Relaxed surfaces of BCuCdS3 (Cc)

Miller indices refer to the conventional cell with roughly a = 6.0 Å, b = 10.3 Å, c = 7.9 Å, beta = 117.9°. A slab's termination, or an adsorbate's site, needn't be the most stable one. Unless it was free, the lattice is the bulk crystal's, which may come from another functional.

A (11-2) slab (12 B, 12 Cd, 12 Cu and 36 S atoms), relaxed in r2SCAN+rVV10 with the first 28 atoms held:
72
Lattice="-4.5032 10.1499 0 -12.0393 0 0 0 0 24.6799" pbc="T T F"
Cd -7.981 1.106 10.632
Cd -1.961 1.106 10.632
Cu -10.914 4.98 10.619
Cu -4.894 4.98 10.619
S -9.951 2.999 11.133
S -3.931 2.999 11.133
S -11.331 8.875 11.171
S -5.312 8.875 11.171
Cu -15.112 9.191 11.363
Cu -9.092 9.191 11.363
S -13.982 7.285 11.814
S -7.962 7.285 11.814
B -12.186 7.449 11.944
B -6.166 7.449 11.944
Cd -13.979 4.518 12.066
Cd -7.96 4.518 12.066
B -10.863 1.962 12.3
B -4.844 1.962 12.3
S -12.664 2.21 12.541
S -6.644 2.21 12.541
S -11.27 6.048 12.678
S -5.25 6.048 12.678
S -9.967 0.552 13.041
S -3.948 0.552 13.041
Cu -7.838 1.003 14.048
Cu -1.818 1.003 14.048
Cd -9.408 7.279 14.061
Cd -3.388 7.279 14.061
S -12.929 6.648 7.398
S -9.91 2.507 7.544
S -4.047 2.638 7.585
Cd -11.318 4.573 7.651
S -7.075 7.118 7.666
S -6.648 0.932 8.109
S -0.518 0.832 8.163
B -4.83 1.265 8.339
Cu -1.941 2.604 8.317
B -10.759 1.116 8.378
Cu -7.842 2.81 8.435
Cd -11.664 8.555 8.599
B -13.98 5.828 8.688
Cd -4.983 8.313 8.655
B -7.827 5.885 8.76
Cu -8.794 8.126 8.815
S -9.68 6.092 8.966
S -3.666 6.128 8.992
S -14.331 9.952 9.255
S -3.916 0.029 9.359
S -13.143 4.389 9.546
S -6.966 4.517 9.615
Cu -6.167 4.731 14.213
S -8.385 4.88 14.606
S -5.254 9.206 14.745
S -2.312 4.91 15.115
S -10.899 3.177 15.442
Cu -12.147 5.086 15.431
S -5.087 3.321 15.544
Cd -10.804 0.633 15.552
B -3.281 3.39 15.575
Cd -4.482 0.374 15.677
S -7.024 0.13 15.861
B -9.251 3.814 15.904
S -11.243 7.091 15.931
B -12.231 8.591 15.902
B -6.141 8.189 15.984
S -2.422 1.89 16.093
S -7.938 8.172 16.169
S -14.058 8.559 16.169
Cu -3.108 6.586 16.441
Cd -6.666 5.08 16.953
S -5.2 7.045 17.096
S -8.522 3.613 17.504
